Relaxed structures: Pm-3m CsCl(100) on Fm-3m MgO(100)

2 cells of CsCl(100) on 4 of MgO(100), with [01-1] along [011]; the film is strained by +2.2% and +2.2% in the plane and −1.2% along its normal. The learned potential PET-MAD placed the film on the substrate, for up to three pairs of terminations. DFT then relaxed up to 6 Å on each side of the interface, with the rest of the substrate held and the rest of the film rigid, and the same atoms of each slab alone.

The interface (10 Cl, 10 Cs, 36 Mg and 36 O atoms), relaxed in r2SCAN+rVV10:
92
Lattice="5.9181 0 0 0 5.9181 0 0 0 53.76" pbc="T T F"
Mg 2.956 0 7.446
Mg 5.915 0 7.446
O 1.477 1.479 7.43
O 4.436 1.479 7.43
Mg 2.956 2.959 7.446
Mg 5.915 2.959 7.446
O 1.477 4.438 7.43
O 4.436 4.438 7.43
Mg 1.477 1.479 9.534
Mg 4.436 1.479 9.534
Mg 1.477 4.438 9.534
Mg 4.436 4.438 9.534
O 2.956 -0.001 9.553
O 5.915 -0.001 9.553
O 2.956 2.958 9.553
O 5.915 2.958 9.553
Mg 2.957 0 11.629
Mg 5.916 0 11.629
O 1.478 1.479 11.646
O 4.437 1.479 11.646
Mg 2.957 2.959 11.629
Mg 5.916 2.959 11.629
O 1.478 4.438 11.646
O 4.437 4.438 11.646
O 0 0 13.729
O 2.959 0 13.729
Mg 1.48 1.48 13.729
Mg 4.439 1.48 13.729
O 0 2.959 13.729
O 2.959 2.959 13.729
Mg 1.48 4.439 13.729
Mg 4.439 4.439 13.729
Mg 0 0 15.821
Mg 2.959 0 15.821
O 1.48 1.48 15.821
O 4.439 1.48 15.821
Mg 0 2.959 15.821
Mg 2.959 2.959 15.821
O 1.48 4.439 15.821
O 4.439 4.439 15.821
O 0 0 17.914
O 2.959 0 17.914
Mg 1.48 1.48 17.914
Mg 4.439 1.48 17.914
O 0 2.959 17.914
O 2.959 2.959 17.914
Mg 1.48 4.439 17.914
Mg 4.439 4.439 17.914
Mg 0 0 20.015
Mg 2.959 0 20.012
O 1.479 1.478 20.017
O 4.44 1.478 20.017
Mg 0 2.959 20.012
Mg 2.959 2.959 20.016
O 1.479 4.44 20.017
O 4.44 4.44 20.017
O 0 0 22.133
O 2.96 0 22.112
Mg 1.474 1.473 22.12
Mg 4.445 1.473 22.12
O 0 2.959 22.112
O 2.96 2.959 22.104
Mg 1.474 4.445 22.12
Mg 4.445 4.445 22.12
Mg 2.959 0 24.17
O 1.492 1.492 24.247
O 4.427 1.492 24.248
Mg 0.001 2.959 24.171
Mg 2.96 2.959 24.164
O 1.492 4.426 24.247
O 4.427 4.427 24.248
Mg 0.001 0 24.322
Cl 0.013 0.001 26.953
Cs 2.974 0.011 28.399
Cs 0.026 2.961 28.401
Cl 2.986 2.972 30.287
Cl 0.027 0.015 30.597
Cs 2.988 0.018 32.465
Cs 0.029 2.977 32.465
Cl 0.029 0.018 34.486
Cl 2.988 2.977 34.486
Cs 2.988 0.018 36.507
Cs 0.029 2.977 36.507
Cl 0.029 0.018 38.528
Cl 2.988 2.977 38.528
Cs 2.988 0.018 40.549
Cs 0.029 2.977 40.549
Cl 2.986 2.973 42.439
Cl 0.032 0.014 42.694
Cs 2.991 0.016 44.603
Cs 0.039 2.979 44.61
Cl 3 2.979 46.233

The strained slab of Pm-3m CsCl(100) alone (10 Cl and 10 Cs atoms), relaxed in r2SCAN+rVV10:
20
Lattice="5.9181 0 0 0 5.9181 0 0 0 33.6" pbc="T T F"
Cl 0.036 0.036 7.127
Cs 2.995 0.031 8.697
Cs 0.036 2.993 8.698
Cl 2.995 2.989 10.59
Cl 0.036 0.03 10.873
Cs 2.994 0.032 12.76
Cs 0.035 2.991 12.76
Cl 0.035 0.032 14.781
Cl 2.994 2.991 14.781
Cs 2.994 0.032 16.802
Cs 0.035 2.991 16.802
Cl 0.035 0.032 18.823
Cl 2.994 2.991 18.823
Cs 2.994 0.032 20.844
Cs 0.035 2.991 20.844
Cl 2.993 2.987 22.734
Cl 0.038 0.028 22.989
Cs 2.998 0.03 24.899
Cs 0.045 2.993 24.905
Cl 3.007 2.993 26.529

The interface (10 Cl, 10 Cs, 36 Mg and 36 O atoms), relaxed in r2SCAN+rVV10:
92
Lattice="5.9181 0 0 0 5.9181 0 0 0 53.76" pbc="T T F"
Mg 2.956 0 7.269
Mg 5.915 0 7.269
O 1.477 1.479 7.253
O 4.436 1.479 7.253
Mg 2.956 2.959 7.269
Mg 5.915 2.959 7.269
O 1.477 4.438 7.253
O 4.436 4.438 7.253
O 2.956 -0.001 9.376
O 5.915 -0.001 9.376
Mg 1.477 1.479 9.357
Mg 4.436 1.479 9.357
O 2.956 2.958 9.376
O 5.915 2.958 9.376
Mg 1.477 4.438 9.357
Mg 4.436 4.438 9.357
Mg 2.957 0 11.451
Mg 5.916 0 11.451
O 1.478 1.479 11.469
O 4.437 1.479 11.469
Mg 2.957 2.959 11.451
Mg 5.916 2.959 11.451
O 1.478 4.438 11.469
O 4.437 4.438 11.469
O 0 0 13.551
O 2.959 0 13.551
Mg 1.48 1.48 13.551
Mg 4.439 1.48 13.551
O 0 2.959 13.551
O 2.959 2.959 13.551
Mg 1.48 4.439 13.551
Mg 4.439 4.439 13.551
Mg 0 0 15.644
Mg 2.959 0 15.644
O 1.48 1.48 15.644
O 4.439 1.48 15.644
Mg 0 2.959 15.644
Mg 2.959 2.959 15.644
O 1.48 4.439 15.644
O 4.439 4.439 15.644
O 0 0 17.736
O 2.959 0 17.736
Mg 1.48 1.48 17.736
Mg 4.439 1.48 17.736
O 0 2.959 17.736
O 2.959 2.959 17.736
Mg 1.48 4.439 17.736
Mg 4.439 4.439 17.736
Mg 0.001 0 19.833
O 1.481 1.48 19.836
O 4.438 1.48 19.836
Mg 0.001 2.96 19.833
Mg 2.96 2.96 19.832
O 1.481 4.439 19.836
O 4.439 4.439 19.836
Mg 2.96 5.917 19.832
Mg 1.488 1.48 21.933
Mg 4.433 1.48 21.933
O 0.001 2.96 21.927
O 2.96 2.962 21.937
Mg 1.485 4.439 21.939
Mg 4.436 4.439 21.939
O 0.001 5.918 21.927
O 2.96 5.915 21.937
Mg 0.002 0.017 23.989
Mg 2.961 0.003 24.042
O 1.48 1.48 24.046
O 4.442 1.48 24.046
Mg 0.002 2.942 23.987
Mg 2.961 2.956 24.041
O 1.473 4.439 24.073
O 4.449 4.439 24.073
Cs 0.008 4.42 27.149
Cl 0.004 1.468 28.618
Cl 2.966 4.446 28.602
Cs 2.961 1.493 30.417
Cs 0.001 4.476 30.863
Cl 0.004 1.515 32.699
Cl 2.963 4.474 32.699
Cs 2.963 1.515 34.72
Cs 0.004 4.474 34.72
Cl 0.004 1.515 36.741
Cl 2.963 4.474 36.741
Cs 2.963 1.515 38.762
Cs 0.004 4.474 38.762
Cl 0.004 1.515 40.783
Cl 2.963 4.474 40.783
Cs 2.961 1.512 42.659
Cs 0.001 4.469 43.008
Cl 0.002 1.508 44.874
Cl 2.961 4.454 44.878
Cs 2.958 1.493 46.5

The strained slab of Pm-3m CsCl(100) alone (10 Cl and 10 Cs atoms), relaxed in r2SCAN+rVV10:
20
Lattice="5.9181 0 0 0 5.9181 0 0 0 33.6" pbc="T T F"
Cs 0.003 4.472 7.12
Cl 0.004 1.515 8.67
Cl 2.963 4.479 8.671
Cs 2.963 1.522 10.522
Cs 0.004 4.485 10.901
Cl 0.005 1.529 12.759
Cl 2.964 4.488 12.759
Cs 2.964 1.529 14.781
Cs 0.005 4.488 14.781
Cl 0.005 1.529 16.802
Cl 2.964 4.488 16.802
Cs 2.964 1.529 18.823
Cs 0.005 4.488 18.823
Cl 0.005 1.529 20.844
Cl 2.964 4.488 20.844
Cs 2.962 1.526 22.72
Cs 0.003 4.483 23.069
Cl 0.003 1.522 24.935
Cl 2.963 4.468 24.938
Cs 2.959 1.507 26.561
